Relaxed structures from a DFT study of these cases:
- Ni on W's site in WSi2 (I4/mmm)
- Ni on Si's site in WSi2 (I4/mmm)

They can include metastable forms and reference structures, such as a clean host or a free molecule. Learned potentials proposed many of the starting structures, and made any amorphous part.

A periodic cell (NiSi150W74), relaxed in r2SCAN:
225
Lattice="-16.0581 0 0 0 16.0581 0 8.029 8.029 -11.7061" pbc="T T T"
Si -6.442 9.616 -10.443
Si -3.211 9.641 -10.413
Si 0 9.634 -10.418
Si 3.211 9.641 -10.413
Si 6.442 9.616 -10.443
Si -6.417 12.847 -10.413
Si -3.212 12.846 -10.419
Si 0 12.847 -10.417
Si 3.212 12.846 -10.419
Si 6.417 12.847 -10.413
Si -6.424 16.058 -10.418
Si -3.211 16.058 -10.417
Si 0 16.058 -10.416
Si 3.211 16.058 -10.417
Si 6.424 16.058 -10.418
Si -6.417 19.27 -10.413
Si -3.212 19.27 -10.419
Si 0 19.27 -10.417
Si 3.212 19.27 -10.419
Si 6.417 19.27 -10.413
Si -6.442 22.5 -10.443
Si -3.211 22.475 -10.413
Si 0 22.482 -10.418
Si 3.211 22.475 -10.413
Si 6.442 22.5 -10.443
Si -8.029 8.029 -9.086
Si -4.812 8.029 -9.104
Si -1.607 8.029 -9.092
Si 1.607 8.029 -9.092
Si 4.812 8.029 -9.104
Si -8.029 11.246 -9.104
Si -4.823 11.235 -9.098
Si -1.605 11.241 -9.093
Si 1.605 11.241 -9.093
Si 4.823 11.235 -9.098
Si -8.029 14.451 -9.092
Si -4.817 14.453 -9.093
Si -1.606 14.452 -9.092
Si 1.606 14.452 -9.092
Si 4.817 14.453 -9.093
Si -8.029 17.665 -9.092
Si -4.817 17.663 -9.093
Si -1.606 17.664 -9.092
Si 1.606 17.664 -9.092
Si 4.817 17.663 -9.093
Si -8.029 20.87 -9.104
Si -4.823 20.882 -9.098
Si -1.605 20.875 -9.093
Si 1.605 20.875 -9.093
Si 4.823 20.882 -9.098
W -9.629 6.429 -7.82
W -6.429 6.429 -7.82
W -3.212 6.422 -7.802
W 0 6.423 -7.804
W 3.212 6.422 -7.802
W -9.629 9.629 -7.82
W -6.429 9.629 -7.82
W -3.212 9.636 -7.802
W 0 9.635 -7.804
W 3.212 9.636 -7.802
W -9.636 12.846 -7.802
W -6.422 12.846 -7.802
W -3.213 12.845 -7.806
W 0 12.849 -7.801
W 3.213 12.845 -7.806
W -9.635 16.058 -7.804
W -6.423 16.058 -7.804
W -3.209 16.058 -7.801
W 0 16.058 -7.796
W 3.209 16.058 -7.801
W -9.636 19.27 -7.802
W -6.422 19.27 -7.802
W -3.213 19.271 -7.806
W 0 19.268 -7.801
W 3.213 19.271 -7.806
Si -11.239 4.819 -6.517
Si -8.029 4.815 -6.517
Si -4.819 4.819 -6.517
Si -1.607 4.817 -6.515
Si 1.607 4.817 -6.515
Si -11.243 8.029 -6.517
Si -8.029 8.029 -6.519
Si -4.815 8.029 -6.517
Si -1.606 8.029 -6.515
Si 1.606 8.029 -6.515
Si -11.239 11.239 -6.517
Si -8.029 11.243 -6.517
Si -4.819 11.239 -6.517
Si -1.607 11.241 -6.515
Si 1.607 11.241 -6.515
Si -11.241 14.451 -6.515
Si -8.029 14.452 -6.515
Si -4.817 14.451 -6.515
Si -1.607 14.451 -6.512
Si 1.607 14.451 -6.512
Si -11.241 17.665 -6.515
Si -8.029 17.664 -6.515
Si -4.817 17.665 -6.515
Si -1.607 17.665 -6.512
Si 1.607 17.665 -6.512
Si -9.636 6.422 -5.194
Si -6.422 6.422 -5.194
Si -3.212 6.422 -5.191
Si 0 6.423 -5.191
Si 3.212 6.422 -5.191
Si -9.636 9.636 -5.194
Si -6.422 9.636 -5.194
Si -3.212 9.636 -5.191
Si 0 9.635 -5.191
Si 3.212 9.636 -5.191
Si -9.636 12.846 -5.191
Si -6.422 12.846 -5.191
Si -3.21 12.848 -5.189
Si 0 12.844 -5.189
Si 3.21 12.848 -5.189
Si -9.635 16.058 -5.191
Si -6.423 16.058 -5.191
Si -3.214 16.058 -5.189
Si 0 16.058 -5.187
Si 3.214 16.058 -5.189
Si -9.636 19.27 -5.191
Si -6.422 19.27 -5.191
Si -3.21 19.268 -5.189
Si 0 19.272 -5.189
Si 3.21 19.268 -5.189
W -11.242 4.816 -3.9
W -8.029 4.82 -3.905
W -4.816 4.816 -3.9
W -1.607 4.817 -3.904
W 1.607 4.817 -3.904
W -11.239 8.029 -3.905
W -8.029 8.029 -3.91
W -4.82 8.029 -3.905
W -1.606 8.029 -3.902
W 1.606 8.029 -3.902
W -11.242 11.242 -3.9
W -8.029 11.239 -3.905
W -4.816 11.242 -3.9
W -1.607 11.241 -3.904
W 1.607 11.241 -3.904
W -11.241 14.451 -3.904
W -8.029 14.452 -3.902
W -4.817 14.451 -3.904
W -1.6 14.458 -3.886
W 1.6 14.458 -3.886
W -11.241 17.665 -3.904
W -8.029 17.664 -3.902
W -4.817 17.665 -3.904
W -1.6 17.658 -3.886
W 1.6 17.658 -3.886
Si -12.853 3.206 -2.609
Si -9.634 3.212 -2.613
Si -6.424 3.212 -2.613
Si -3.206 3.206 -2.609
Si 0 3.217 -2.602
Si -12.846 6.424 -2.613
Si -9.635 6.423 -2.614
Si -6.423 6.423 -2.614
Si -3.212 6.424 -2.613
Si 0 6.422 -2.614
Si -12.846 9.634 -2.613
Si -9.635 9.635 -2.614
Si -6.423 9.635 -2.614
Si -3.212 9.634 -2.613
Si 0 9.636 -2.614
Si -9.634 12.846 -2.613
Si -6.424 12.846 -2.613
Si 0 12.841 -2.602
Si -12.853 12.853 -2.609
Si -3.206 12.853 -2.609
Si -12.841 16.058 -2.602
Si -9.636 16.058 -2.614
Si -6.422 16.058 -2.614
Si -3.217 16.058 -2.602
Si 0 16.058 -2.62
Si -14.471 1.587 -1.263
Si -11.24 1.612 -1.293
Si -8.029 1.605 -1.288
Si -4.818 1.612 -1.293
Si -1.587 1.587 -1.263
Si -14.446 4.818 -1.293
Si -11.241 4.817 -1.287
Si -8.029 4.818 -1.289
Si -4.817 4.817 -1.287
Si -1.612 4.818 -1.293
Si -14.453 8.029 -1.288
Si -11.24 8.029 -1.289
Si -8.029 8.029 -1.29
Si -4.818 8.029 -1.289
Si -1.605 8.029 -1.288
Si -14.446 11.24 -1.293
Si -11.241 11.241 -1.287
Si -8.029 11.24 -1.289
Si -4.817 11.241 -1.287
Si -1.612 11.24 -1.293
Si -11.24 14.446 -1.293
Si -4.818 14.446 -1.293
Si -14.471 14.471 -1.263
Si -8.029 14.453 -1.288
Si -1.587 14.471 -1.263
W -12.83 0 0
W -9.644 0 0
W -6.414 0 0
W -3.228 0 0
Ni 0 0 0
W -12.844 3.214 0
W -9.632 3.213 0
W -6.426 3.213 0
W -3.214 3.214 0
W 0 3.228 0
W -12.846 6.426 0
W -9.634 6.424 0
W -6.424 6.424 0
W -3.213 6.426 0
W 0 6.414 0
W -12.846 9.632 0
W -9.634 9.634 0
W -6.424 9.634 0
W -3.213 9.632 0
W 0 9.644 0
W -12.844 12.844 0
W -9.632 12.846 0
W -6.426 12.846 0
W -3.214 12.844 0
W 0 12.83 0

A periodic cell (NiSi149W75), relaxed in r2SCAN:
225
Lattice="-16.0581 0 0 0 16.0581 0 8.029 8.029 -11.7061" pbc="T T T"
W -4.811 8.029 -11.703
W 1.6 8.029 -11.703
W -7.99 8.068 -11.679
W 4.778 8.068 -11.679
W -8.029 11.247 -11.703
W 4.817 11.247 -11.703
W -8.029 17.658 -11.703
W 4.817 17.658 -11.703
W -7.99 20.836 -11.679
W 4.778 20.836 -11.679
W -4.811 20.875 -11.703
W 1.6 20.875 -11.703
Si 6.423 22.481 -10.556
Si -6.423 9.635 -10.41
Si -3.214 9.633 -10.417
Si 0.002 9.633 -10.417
Si 3.211 9.635 -10.41
Si 6.423 9.63 -10.413
Si -6.425 12.844 -10.417
Si -3.213 12.845 -10.418
Si 0.001 12.845 -10.418
Si 3.213 12.844 -10.417
Si 6.423 12.844 -10.416
Si -6.425 16.06 -10.417
Si -3.213 16.059 -10.418
Si 0.001 16.059 -10.418
Si 3.213 16.06 -10.417
Si 6.423 16.061 -10.416
Si -6.423 19.269 -10.41
Si -3.214 19.271 -10.417
Si 0.002 19.271 -10.417
Si 3.211 19.269 -10.41
Si 6.423 19.274 -10.413
Si -6.428 22.481 -10.413
Si -3.215 22.481 -10.416
Si 0.003 22.481 -10.416
Si 3.216 22.481 -10.413
Si -8.039 8.019 -9.103
Si -4.819 8.029 -9.093
Si -1.606 8.029 -9.094
Si 1.607 8.029 -9.093
Si 4.827 8.019 -9.103
Si -8.029 11.239 -9.093
Si -4.818 11.24 -9.095
Si -1.606 11.24 -9.095
Si 1.606 11.24 -9.095
Si 4.817 11.239 -9.093
Si -8.029 14.452 -9.094
Si -4.818 14.452 -9.095
Si -1.606 14.452 -9.096
Si 1.606 14.452 -9.095
Si 4.818 14.452 -9.094
Si -8.029 17.666 -9.093
Si -4.818 17.665 -9.095
Si -1.606 17.665 -9.095
Si 1.606 17.665 -9.095
Si 4.817 17.666 -9.093
Si -8.039 20.885 -9.103
Si -4.819 20.875 -9.093
Si -1.606 20.876 -9.094
Si 1.607 20.875 -9.093
Si 4.827 20.885 -9.103
W -9.635 6.423 -7.809
W -6.42 6.423 -7.798
W -3.21 6.423 -7.803
W -0.001 6.423 -7.803
W 3.209 6.423 -7.798
W -9.635 9.638 -7.798
W -6.421 9.637 -7.798
W -3.21 9.634 -7.805
W -0.001 9.634 -7.805
W 3.209 9.637 -7.798
W -9.635 12.848 -7.803
W -6.424 12.848 -7.805
W -3.216 12.842 -7.814
W 0.004 12.842 -7.814
W 3.212 12.848 -7.805
W -9.635 16.057 -7.803
W -6.424 16.057 -7.805
W -3.216 16.063 -7.814
W 0.004 16.063 -7.814
W 3.212 16.057 -7.805
W -9.635 19.267 -7.798
W -6.421 19.267 -7.798
W -3.21 19.271 -7.805
W -0.001 19.271 -7.805
W 3.209 19.267 -7.798
Si -11.241 4.817 -6.516
Si -8.028 4.817 -6.516
Si -4.817 4.817 -6.512
Si -1.606 4.816 -6.513
Si 1.606 4.817 -6.512
Si -11.241 8.03 -6.516
Si -8.028 8.03 -6.516
Si -4.817 8.03 -6.512
Si -1.606 8.031 -6.513
Si 1.606 8.03 -6.512
Si -11.241 11.241 -6.512
Si -8.028 11.241 -6.512
Si -4.816 11.242 -6.512
Si -1.606 11.245 -6.513
Si 1.604 11.242 -6.512
Si -11.242 14.452 -6.513
Si -8.027 14.452 -6.513
Si -4.813 14.452 -6.513
Si -1.606 14.452 -6.528
Si 1.602 14.452 -6.513
Si -11.241 17.664 -6.512
Si -8.028 17.664 -6.512
Si -4.816 17.662 -6.512
Si -1.606 17.66 -6.513
Si 1.604 17.662 -6.512
Si -9.635 6.423 -5.198
Si -6.422 6.423 -5.191
Si -3.21 6.423 -5.191
Si -0.002 6.423 -5.191
Si 3.21 6.423 -5.191
Si -9.635 9.636 -5.191
Si -6.414 9.644 -5.188
Si -3.21 9.64 -5.189
Si -0.001 9.64 -5.189
Si 3.202 9.644 -5.188
Si -9.635 12.848 -5.191
Si -6.418 12.848 -5.189
Si -3.215 12.843 -5.186
Si 0.004 12.843 -5.186
Si 3.206 12.848 -5.189
Si -9.635 16.056 -5.191
Si -6.418 16.057 -5.189
Si -3.215 16.062 -5.186
Si 0.004 16.062 -5.186
Si 3.206 16.057 -5.189
Si -9.635 19.268 -5.191
Si -6.414 19.261 -5.188
Si -3.21 19.265 -5.189
Si -0.001 19.265 -5.189
Si 3.202 19.261 -5.188
W -1.606 14.452 -4.004
W -11.241 4.817 -3.902
W -8.029 4.817 -3.902
W -4.815 4.819 -3.9
W -1.606 4.819 -3.902
W 1.604 4.819 -3.9
W -11.241 8.029 -3.902
W -8.029 8.029 -3.902
W -4.815 8.028 -3.9
W -1.606 8.028 -3.902
W 1.604 8.028 -3.9
W -11.239 11.243 -3.9
W -8.03 11.243 -3.9
W -4.818 11.24 -3.906
W -1.606 11.234 -3.904
W 1.607 11.24 -3.906
W -11.239 14.452 -3.902
W -8.03 14.452 -3.902
W -4.824 14.452 -3.904
W 1.613 14.452 -3.904
W -11.239 17.662 -3.9
W -8.03 17.662 -3.9
W -4.818 17.665 -3.906
W -1.606 17.671 -3.904
W 1.607 17.665 -3.906
Si -12.85 3.208 -2.612
Si -9.635 3.209 -2.612
Si -6.419 3.208 -2.612
Si -3.207 3.196 -2.61
Si -0.004 3.196 -2.61
Si -12.849 6.423 -2.612
Si -9.635 6.423 -2.614
Si -6.421 6.423 -2.612
Si -3.21 6.423 -2.611
Si -0.002 6.423 -2.611
Si -12.85 9.639 -2.612
Si -9.635 9.637 -2.612
Si -6.419 9.639 -2.612
Si -3.207 9.65 -2.61
Si -0.004 9.65 -2.61
Si -9.635 12.848 -2.611
Si -12.862 12.851 -2.61
Si -6.408 12.851 -2.61
Si -3.105 12.953 -2.558
Si -0.107 12.953 -2.558
Si -3.105 15.951 -2.558
Si -0.107 15.951 -2.558
Si -12.862 16.054 -2.61
Si -9.635 16.056 -2.611
Si -6.408 16.054 -2.61
Si -14.466 1.592 -1.298
Si -11.245 1.602 -1.291
Si -8.025 1.602 -1.291
Si -4.804 1.592 -1.298
Si -1.606 1.569 -1.285
Si -14.456 4.814 -1.291
Si -11.242 4.816 -1.292
Si -8.028 4.816 -1.292
Si -4.814 4.814 -1.291
Si -1.606 4.811 -1.29
Si -14.456 8.033 -1.291
Si -11.242 8.03 -1.292
Si -8.028 8.03 -1.292
Si -4.814 8.033 -1.291
Si -1.606 8.036 -1.29
Si -11.245 11.244 -1.291
Si -8.025 11.244 -1.291
Si -14.466 11.254 -1.298
Si -4.804 11.254 -1.298
Si -1.606 11.277 -1.285
Si -14.489 14.452 -1.285
Si -11.247 14.452 -1.29
Si -8.022 14.452 -1.29
Si -4.781 14.452 -1.285
Ni -1.606 14.452 -1.346
W -9.635 0 0
W -12.847 3.211 -0.002
W -9.635 3.211 -0.002
W -6.423 3.211 -0.002
W -12.847 6.423 -0.002
W -9.635 6.423 -0.004
W -6.422 6.423 -0.002
W -3.212 6.423 0
W 0 6.423 0
W -12.847 9.635 -0.002
W -9.635 9.636 -0.002
W -6.423 9.635 -0.002
W -9.635 12.846 0
